Relaxed surfaces of YScS3 (Cmcm)

Miller indices refer to the conventional cell with roughly a = 3.7 Å, b = 11.9 Å, c = 9.3 Å. A slab's termination, or an adsorbate's site, needn't be the most stable one. Unless it was free, the lattice is the bulk crystal's, which may come from another functional.

A (011) slab (18 S, 6 Sc and 6 Y atoms), relaxed in r2SCAN with the first 10 atoms held:
30
Lattice="3.7197 0 0 0 15.2018 0 0 0 25.6214" pbc="T T F"
S 1.86 3.078 11.31
S 0 6.305 11.609
S 0 9.972 12.241
Y 1.86 0.316 12.833
Sc 0 4.088 12.811
Y 1.86 7.859 12.789
Sc 1.86 11.689 12.811
S 0 13.405 13.38
S 0 1.87 14.012
S 1.86 5.098 14.311
S 1.86 1.467 7.818
S 0 13.036 7.792
S 1.86 5.19 8.555
Sc 1.86 14.379 8.886
Sc 0 6.765 9.147
S 1.86 8.705 9.118
Y 0 2.709 9.191
Y 0 10.846 9.413
S 1.86 12.363 10.485
S 0 0.247 10.644
S 0 7.928 14.977
S 1.86 11.014 15.137
Y 0 12.531 16.208
Y 0 5.466 16.43
Sc 0 1.41 16.474
S 1.86 14.672 16.503
Sc 1.86 8.998 16.736
S 1.86 2.985 17.066
S 1.86 6.709 17.803
S 0 10.342 17.83

A (001) slab (24 S, 8 Sc and 8 Y atoms), relaxed in r2SCAN:
40
Lattice="3.7197 0 0 0 12.1086 0 0 0 33.6824" pbc="T T F"
S 1.86 7.166 7.571
Y 0 8.806 8.283
S 1.86 10.831 8.662
S 0 4.346 9.475
Sc 1.86 5.884 9.827
Sc 0 0.065 9.925
S 1.86 1.635 10.463
S 0 7.799 10.699
Y 0 3.185 12.053
S 0 10.972 12.089
S 1.86 5.12 12.296
Y 1.86 8.994 12.456
S 1.86 1.729 13.806
S 0 7.712 14.123
Sc 0 0.068 14.388
Sc 1.86 5.95 14.662
S 1.86 10.415 15.013
S 0 4.302 15.247
S 0 1.013 16.743
Y 0 9.017 16.754
Y 1.86 2.963 16.929
S 1.86 7.068 16.94
S 1.86 10.356 18.436
S 0 4.361 18.67
Sc 0 12.004 19.021
Sc 1.86 6.122 19.294
S 1.86 1.658 19.56
S 0 7.783 19.877
Y 0 2.94 21.226
S 0 11.174 21.386
S 1.86 4.918 21.594
Y 1.86 9.239 21.629
S 1.86 1.745 22.983
S 0 7.69 23.219
Sc 1.86 6.119 23.757
Sc 0 11.939 23.855
S 1.86 10.401 24.208
S 0 4.777 25.02
Y 1.86 2.752 25.399
S 0 1.112 26.111

A (021) slab (36 S, 12 Sc and 12 Y atoms), relaxed in r2SCAN:
60
Lattice="7.4394 0 0 1.8598 11.006 0 0 0 30.4679" pbc="T T F"
S 3.627 9.795 8.017
S 7.514 9.779 8.019
S 7.452 3.13 8.347
S 3.731 2.692 8.445
Sc 1.86 8.395 8.777
Y 7.42 0.621 8.949
Y 3.718 0.091 9.323
S 1.877 6.079 9.603
S 5.566 6.123 9.701
Sc 1.918 3.51 9.943
Sc 5.549 3.616 9.947
S 1.779 1.144 10.852
S 5.645 1.168 10.857
S 1.856 9.036 11.309
Y 7.397 6.744 11.49
Y 3.761 6.775 11.502
S 5.575 9.144 11.543
S 3.705 3.968 11.853
S 7.457 3.969 11.852
Sc 3.745 10.546 12.749
Sc 7.419 10.551 12.729
S 5.58 6.239 13.528
S 1.86 6.269 13.51
S 7.436 0.922 13.843
S 3.723 0.964 13.803
Y 5.588 3.15 13.821
Y 1.853 3.128 13.855
S 3.719 9.174 14.881
S 7.438 9.185 14.884
Sc 3.706 6.651 15.236
Sc 7.453 6.67 15.232
S 3.721 4.137 15.584
S 7.44 4.147 15.587
S 1.863 1.393 16.625
Y 1.867 10.194 16.613
Y 5.571 10.171 16.647
S 5.576 1.352 16.665
S 5.579 7.083 16.94
S 1.859 7.053 16.958
Sc 3.74 2.771 17.739
Sc 7.414 2.775 17.719
S 3.702 9.352 18.616
S 7.454 9.354 18.615
S 5.584 4.178 18.925
Y 7.398 6.547 18.966
Y 3.762 6.577 18.978
S 1.864 4.285 19.159
S 3.654 1.147 19.61
S 7.521 1.172 19.616
Sc 5.61 9.706 20.521
Sc 1.802 9.811 20.525
S 5.593 7.198 20.767
S 1.843 7.243 20.864
Y 5.581 2.224 21.145
Y 1.879 1.694 21.519
Sc 1.86 4.927 21.69
S 7.428 10.63 22.023
S 3.708 10.192 22.12
S 3.645 3.542 22.449
S 7.532 3.526 22.451

A (130) slab (24 S, 8 Sc and 8 Y atoms), relaxed in r2SCAN:
40
Lattice="8.2332 0 0 0 9.1912 0 0 0 24.915" pbc="T T F"
S 8.132 2.298 7.366
Y 5.491 2.298 8.006
S 3.173 0.579 8.187
S 3.173 4.017 8.187
Sc 0.677 0.154 8.477
Sc 0.677 4.441 8.477
S 6.371 5.054 8.568
S 6.371 8.732 8.568
S 1.448 6.893 8.845
Y 4.19 6.893 9.02
Y 2.911 2.298 10.424
S 5.602 2.298 10.58
S 0.672 0.592 10.922
S 0.672 4.004 10.922
Sc 6.367 4.616 11.08
Sc 6.367 9.171 11.08
S 3.864 5.212 11.285
S 3.864 8.575 11.285
Y 1.612 6.893 11.633
S 7.17 6.893 11.771
S 3.076 2.298 13.144
Y 0.4 2.298 13.282
S 6.381 0.617 13.63
S 6.381 3.979 13.63
Sc 3.879 0.02 13.835
Sc 3.879 4.575 13.835
S 1.341 5.187 13.993
S 1.341 8.599 13.993
S 4.644 6.893 14.335
Y 7.335 6.893 14.491
Y 6.055 2.298 15.895
S 0.565 2.298 16.07
S 3.875 0.459 16.347
S 3.875 4.137 16.347
Sc 1.336 4.75 16.438
Sc 1.336 9.037 16.438
S 7.072 5.174 16.728
S 7.072 8.612 16.728
Y 4.755 6.893 16.909
S 2.114 6.893 17.549
